Relaxed structures from a DFT study of Al(CH3)2Cl adsorbed on Al-terminated Al3Ta(110)

They can include metastable forms and reference structures, such as a clean host or a free molecule. Learned potentials proposed many of the starting structures, and made any amorphous part.

A slab (Al67C2ClH6Ta18), relaxed in rev-vdW-DF2 with the first 48 atoms held:
94
Lattice="10.8783 0 0 -2.7196 12.8247 0 0 0 25" pbc="T T F"
Al 1.36 2.138 6
Al 4.079 2.138 6
Al 6.799 2.138 6
Al 9.518 2.138 6
Al -1.36 6.412 6
Al 1.36 6.412 6
Al 4.079 6.412 6
Al 6.799 6.412 6
Al -1.36 10.687 6
Al 1.36 10.687 6
Al 4.079 10.687 6
Al 6.799 10.687 6
Al 0 0 7.36
Ta 2.72 0 7.36
Al 5.439 0 7.36
Ta 8.159 0 7.36
Ta 0 4.275 7.36
Al 2.72 4.275 7.36
Ta 5.439 4.275 7.36
Al 8.159 4.275 7.36
Al 0 8.55 7.36
Ta 2.72 8.55 7.36
Al 5.439 8.55 7.36
Ta 8.159 8.55 7.36
Al 1.36 2.138 8.72
Al 4.079 2.138 8.72
Al 6.799 2.138 8.72
Al 9.518 2.138 8.72
Al -1.36 6.412 8.72
Al 1.36 6.412 8.72
Al 4.079 6.412 8.72
Al 6.799 6.412 8.72
Al -1.36 10.687 8.72
Al 1.36 10.687 8.72
Al 4.079 10.687 8.72
Al 6.799 10.687 8.72
Ta 0 0 10.079
Al 2.72 0 10.079
Ta 5.439 0 10.079
Al 8.159 0 10.079
Al 0 4.275 10.079
Ta 2.72 4.275 10.079
Al 5.439 4.275 10.079
Ta 8.159 4.275 10.079
Ta 0 8.55 10.079
Al 2.72 8.55 10.079
Ta 5.439 8.55 10.079
Al 8.159 8.55 10.079
Al 4.076 2.134 11.38
Al 6.803 2.142 11.407
Al 9.525 2.142 11.394
Al -1.361 6.416 11.418
Al 1.358 6.406 11.42
Al 4.077 6.411 11.412
Al 6.797 6.417 11.412
Al -1.36 10.689 11.431
Al 1.359 10.689 11.389
Al 4.081 10.684 11.412
Al 6.803 10.685 11.399
Al 1.361 2.133 11.456
Ta 8.168 0.001 12.777
Ta -0.009 4.259 12.794
Ta 5.439 4.282 12.785
Ta 2.716 8.546 12.79
Ta 8.151 8.567 12.792
Ta 0.019 12.822 12.809
Al 0.011 0.006 12.983
Al 5.466 0 12.964
Al 2.707 4.253 13.041
Al 8.151 4.294 12.998
Al 5.431 8.543 12.996
Al -0.008 8.562 13.039
Al 6.808 2.138 14.044
Al 4.13 2.154 13.969
Al 9.486 2.153 14.004
Al 1.39 10.69 13.993
Al 6.774 10.677 14.018
Al -1.358 6.412 14.058
Al 1.351 6.404 14.06
Al 4.075 6.41 14.05
Al 6.806 6.428 14.052
Al 4.083 10.688 14.051
Al 1.335 2.138 14.236
Al -1.386 10.684 14.152
Al 2.632 0.209 15.584
C 1.237 1.844 16.37
H 1.247 2.944 16.486
Cl -1.404 11.284 16.482
H 0.215 1.493 16.577
H 2.268 12.578 16.596
C 4.11 0.348 16.898
H 4.456 1.388 17.03
H 1.859 1.515 17.223
H 1.065 12.811 17.888

A slab (Al67C2ClH6Ta18), relaxed in rev-vdW-DF2 with the first 48 atoms held:
94
Lattice="10.8783 0 0 -2.7196 12.8247 0 0 0 25" pbc="T T F"
Al 1.36 2.138 6
Al 4.079 2.138 6
Al 6.799 2.138 6
Al 9.518 2.138 6
Al -1.36 6.412 6
Al 1.36 6.412 6
Al 4.079 6.412 6
Al 6.799 6.412 6
Al -1.36 10.687 6
Al 1.36 10.687 6
Al 4.079 10.687 6
Al 6.799 10.687 6
Al 0 0 7.36
Ta 2.72 0 7.36
Al 5.439 0 7.36
Ta 8.159 0 7.36
Ta 0 4.275 7.36
Al 2.72 4.275 7.36
Ta 5.439 4.275 7.36
Al 8.159 4.275 7.36
Al 0 8.55 7.36
Ta 2.72 8.55 7.36
Al 5.439 8.55 7.36
Ta 8.159 8.55 7.36
Al 1.36 2.138 8.72
Al 4.079 2.138 8.72
Al 6.799 2.138 8.72
Al 9.518 2.138 8.72
Al -1.36 6.412 8.72
Al 1.36 6.412 8.72
Al 4.079 6.412 8.72
Al 6.799 6.412 8.72
Al -1.36 10.687 8.72
Al 1.36 10.687 8.72
Al 4.079 10.687 8.72
Al 6.799 10.687 8.72
Ta 0 0 10.079
Al 2.72 0 10.079
Ta 5.439 0 10.079
Al 8.159 0 10.079
Al 0 4.275 10.079
Ta 2.72 4.275 10.079
Al 5.439 4.275 10.079
Ta 8.159 4.275 10.079
Ta 0 8.55 10.079
Al 2.72 8.55 10.079
Ta 5.439 8.55 10.079
Al 8.159 8.55 10.079
Al 1.356 2.139 11.397
Al 4.077 2.141 11.412
Al 6.8 2.135 11.389
Al 9.519 2.134 11.431
Al -1.359 6.409 11.417
Al 1.362 6.408 11.411
Al 4.081 6.413 11.412
Al 6.801 6.418 11.42
Al -1.366 10.682 11.396
Al 1.357 10.684 11.407
Al 4.082 10.69 11.374
Al 6.797 10.691 11.462
Ta 2.709 0.001 12.777
Ta 8.138 0.001 12.817
Ta 0.009 4.259 12.788
Ta 5.442 4.278 12.791
Ta 2.72 8.544 12.784
Ta 8.169 8.562 12.789
Al 5.409 0.004 12.964
Al 2.728 4.283 12.996
Al 8.167 4.264 13.036
Al 0.006 8.533 12.997
Al 5.452 8.569 13.035
Al 8.146 12.813 13
Al 1.385 2.149 14.014
Al 6.769 2.137 13.993
Al -1.331 10.674 14.007
Al 1.346 10.686 14.043
Al 4.023 10.672 13.957
Al 4.075 2.138 14.052
Al 9.548 2.149 14.148
Al -1.361 6.413 14.056
Al 1.353 6.397 14.051
Al 4.083 6.415 14.05
Al 6.809 6.422 14.06
Al 6.825 10.659 14.256
Al 5.535 12.634 15.573
H 7.61 10.145 16.424
C 6.741 10.825 16.387
Cl 9.582 1.575 16.471
H 6.143 0.516 16.879
H 5.906 10.289 16.865
H 3.564 11.573 16.923
C 4.144 12.51 16.972
H 7.052 11.646 17.06
H 4.594 12.57 17.977

A slab (Al67C2ClH6Ta18), relaxed in rev-vdW-DF2 with the first 48 atoms held:
94
Lattice="10.8783 0 0 -2.7196 12.8247 0 0 0 25" pbc="T T F"
Al 1.36 2.138 6
Al 4.079 2.138 6
Al 6.799 2.138 6
Al 9.518 2.138 6
Al -1.36 6.412 6
Al 1.36 6.412 6
Al 4.079 6.412 6
Al 6.799 6.412 6
Al -1.36 10.687 6
Al 1.36 10.687 6
Al 4.079 10.687 6
Al 6.799 10.687 6
Al 0 0 7.36
Ta 2.72 0 7.36
Al 5.439 0 7.36
Ta 8.159 0 7.36
Ta 0 4.275 7.36
Al 2.72 4.275 7.36
Ta 5.439 4.275 7.36
Al 8.159 4.275 7.36
Al 0 8.55 7.36
Ta 2.72 8.55 7.36
Al 5.439 8.55 7.36
Ta 8.159 8.55 7.36
Al 1.36 2.138 8.72
Al 4.079 2.138 8.72
Al 6.799 2.138 8.72
Al 9.518 2.138 8.72
Al -1.36 6.412 8.72
Al 1.36 6.412 8.72
Al 4.079 6.412 8.72
Al 6.799 6.412 8.72
Al -1.36 10.687 8.72
Al 1.36 10.687 8.72
Al 4.079 10.687 8.72
Al 6.799 10.687 8.72
Ta 0 0 10.079
Al 2.72 0 10.079
Ta 5.439 0 10.079
Al 8.159 0 10.079
Al 0 4.275 10.079
Ta 2.72 4.275 10.079
Al 5.439 4.275 10.079
Ta 8.159 4.275 10.079
Ta 0 8.55 10.079
Al 2.72 8.55 10.079
Ta 5.439 8.55 10.079
Al 8.159 8.55 10.079
Al 1.359 2.135 11.414
Al 4.08 2.144 11.411
Al 6.798 2.142 11.413
Al 9.521 2.134 11.418
Al -1.358 6.415 11.396
Al 1.358 6.411 11.416
Al 4.08 6.41 11.416
Al 6.798 6.415 11.403
Al -1.362 10.68 11.441
Al 1.359 10.694 11.385
Al 4.081 10.691 11.39
Al 6.801 10.681 11.417
Ta 0.001 4.271 12.792
Ta 5.439 4.276 12.79
Ta 2.717 8.552 12.777
Ta 8.161 8.56 12.839
Ta 0.01 12.818 12.779
Ta 5.434 12.81 12.781
Al 5.442 0.027 12.977
Al 2.72 4.274 13.011
Al 8.157 4.26 13.021
Al 0.007 8.576 12.987
Al 5.429 8.566 12.977
Al 8.159 12.782 13.046
Al 4.077 2.13 14.049
Al -1.343 6.395 14.008
Al 6.781 6.408 14.02
Al 1.397 10.712 13.99
Al 4.047 10.705 14.005
Al 1.36 2.125 14.051
Al 6.804 2.128 14.055
Al 9.517 2.122 14.056
Al 1.367 6.416 14.053
Al 4.075 6.418 14.057
Al 6.731 10.696 14.118
Al -1.297 10.725 14.185
Al 8.4 8.87 15.637
C -1.11 10.494 16.338
H -0.959 11.589 16.316
Cl 6.549 10.134 16.438
H -0.134 10.035 16.565
H -1.194 7.044 16.983
H 7.931 6.8 17.109
C 8.72 7.571 17.091
H -1.756 10.36 17.223
H 8.725 8.063 18.078

A slab (Al67C2ClH6Ta18), relaxed in rev-vdW-DF2 with the first 48 atoms held:
94
Lattice="10.8783 0 0 -2.7196 12.8247 0 0 0 25" pbc="T T F"
Al 1.36 2.138 6
Al 4.079 2.138 6
Al 6.799 2.138 6
Al 9.518 2.138 6
Al -1.36 6.412 6
Al 1.36 6.412 6
Al 4.079 6.412 6
Al 6.799 6.412 6
Al -1.36 10.687 6
Al 1.36 10.687 6
Al 4.079 10.687 6
Al 6.799 10.687 6
Al 0 0 7.36
Ta 2.72 0 7.36
Al 5.439 0 7.36
Ta 8.159 0 7.36
Ta 0 4.275 7.36
Al 2.72 4.275 7.36
Ta 5.439 4.275 7.36
Al 8.159 4.275 7.36
Al 0 8.55 7.36
Ta 2.72 8.55 7.36
Al 5.439 8.55 7.36
Ta 8.159 8.55 7.36
Al 1.36 2.138 8.72
Al 4.079 2.138 8.72
Al 6.799 2.138 8.72
Al 9.518 2.138 8.72
Al -1.36 6.412 8.72
Al 1.36 6.412 8.72
Al 4.079 6.412 8.72
Al 6.799 6.412 8.72
Al -1.36 10.687 8.72
Al 1.36 10.687 8.72
Al 4.079 10.687 8.72
Al 6.799 10.687 8.72
Ta 0 0 10.079
Al 2.72 0 10.079
Ta 5.439 0 10.079
Al 8.159 0 10.079
Al 0 4.275 10.079
Ta 2.72 4.275 10.079
Al 5.439 4.275 10.079
Ta 8.159 4.275 10.079
Ta 0 8.55 10.079
Al 2.72 8.55 10.079
Ta 5.439 8.55 10.079
Al 8.159 8.55 10.079
Al 1.357 2.137 11.412
Al 4.075 2.136 11.419
Al 6.802 2.135 11.418
Al 9.522 2.136 11.412
Al -1.36 6.41 11.4
Al 1.36 6.41 11.4
Al 4.08 6.413 11.411
Al 6.798 6.413 11.413
Al -1.359 10.686 11.416
Al 1.362 10.686 11.412
Al 4.078 10.685 11.412
Al 6.796 10.685 11.414
Ta 2.721 0.002 12.779
Ta 8.156 0.001 12.78
Ta -0.001 4.258 12.821
Ta 5.44 4.275 12.783
Ta 2.719 8.55 12.79
Ta 8.158 8.555 12.798
Al 0.001 0.005 12.954
Al 5.439 -0.001 13
Al 2.728 4.266 12.998
Al 8.15 4.267 12.995
Al 0 8.56 13.023
Al 5.438 8.554 13.011
Al 1.379 6.42 14.02
Al 4.085 6.408 14.046
Al 6.791 6.41 14.047
Al 9.501 6.421 14.02
Al 4.081 10.693 14.048
Al 1.392 2.105 14.095
Al 4.09 2.127 14.061
Al 6.788 2.126 14.059
Al 9.487 2.104 14.092
Al -1.356 10.699 14.059
Al 1.357 10.693 14.05
Al 6.795 10.698 14.057
Al -0.004 4.349 15.728
Cl 0.014 1.805 16.208
H 2.584 4.439 16.347
H 8.283 4.417 16.337
C 1.632 4.774 16.79
C 9.232 4.753 16.787
H 9.125 5.828 17.019
H 1.733 5.851 17.013
H 9.339 4.237 17.758
H 1.523 4.266 17.765

A slab (Al67C2ClH6Ta18), relaxed in rev-vdW-DF2 with the first 48 atoms held:
94
Lattice="10.8783 0 0 -2.7196 12.8247 0 0 0 25" pbc="T T F"
Al 1.36 2.138 6
Al 4.079 2.138 6
Al 6.799 2.138 6
Al 9.518 2.138 6
Al -1.36 6.412 6
Al 1.36 6.412 6
Al 4.079 6.412 6
Al 6.799 6.412 6
Al -1.36 10.687 6
Al 1.36 10.687 6
Al 4.079 10.687 6
Al 6.799 10.687 6
Al 0 0 7.36
Ta 2.72 0 7.36
Al 5.439 0 7.36
Ta 8.159 0 7.36
Ta 0 4.275 7.36
Al 2.72 4.275 7.36
Ta 5.439 4.275 7.36
Al 8.159 4.275 7.36
Al 0 8.55 7.36
Ta 2.72 8.55 7.36
Al 5.439 8.55 7.36
Ta 8.159 8.55 7.36
Al 1.36 2.138 8.72
Al 4.079 2.138 8.72
Al 6.799 2.138 8.72
Al 9.518 2.138 8.72
Al -1.36 6.412 8.72
Al 1.36 6.412 8.72
Al 4.079 6.412 8.72
Al 6.799 6.412 8.72
Al -1.36 10.687 8.72
Al 1.36 10.687 8.72
Al 4.079 10.687 8.72
Al 6.799 10.687 8.72
Ta 0 0 10.079
Al 2.72 0 10.079
Ta 5.439 0 10.079
Al 8.159 0 10.079
Al 0 4.275 10.079
Ta 2.72 4.275 10.079
Al 5.439 4.275 10.079
Ta 8.159 4.275 10.079
Ta 0 8.55 10.079
Al 2.72 8.55 10.079
Ta 5.439 8.55 10.079
Al 8.159 8.55 10.079
Al 1.358 2.142 11.417
Al 4.078 2.132 11.418
Al 6.798 2.134 11.412
Al 9.517 2.14 11.413
Al -1.355 6.407 11.395
Al 4.077 6.415 11.373
Al 6.801 6.41 11.409
Al -1.354 10.689 11.398
Al 1.359 10.684 11.43
Al 4.078 10.685 11.39
Al 6.802 10.692 11.41
Al 1.362 6.416 11.463
Ta 8.155 0.003 12.789
Ta -0.011 4.286 12.787
Ta 5.438 4.27 12.785
Ta 2.74 8.55 12.817
Ta 8.169 8.553 12.777
Ta -0.007 12.81 12.791
Al 10.871 0.013 12.998
Al 2.708 4.289 13.04
Al 8.151 4.263 12.994
Al 0.013 8.537 13
Al 5.469 8.553 12.964
Al 2.711 12.809 13.033
Al 4.133 6.397 13.956
Al 6.813 6.412 14.045
Al 9.491 6.398 14.006
Al -1.386 10.698 14.015
Al 4.111 10.687 13.993
Al 6.804 10.688 14.05
Al 1.361 2.136 14.058
Al 4.071 2.127 14.057
Al 6.795 2.132 14.052
Al 9.525 2.151 14.05
Al 1.332 10.696 14.147
Al 1.332 6.382 14.256
Al 2.623 8.355 15.573
H 0.53 5.892 16.425
C 1.415 6.552 16.388
Cl 1.303 10.127 16.471
H 2.239 5.997 16.86
H 4.574 7.269 16.93
H 4.757 9.031 16.863
C 4.017 8.22 16.969
H 1.124 7.376 17.067
H 3.572 8.303 17.974
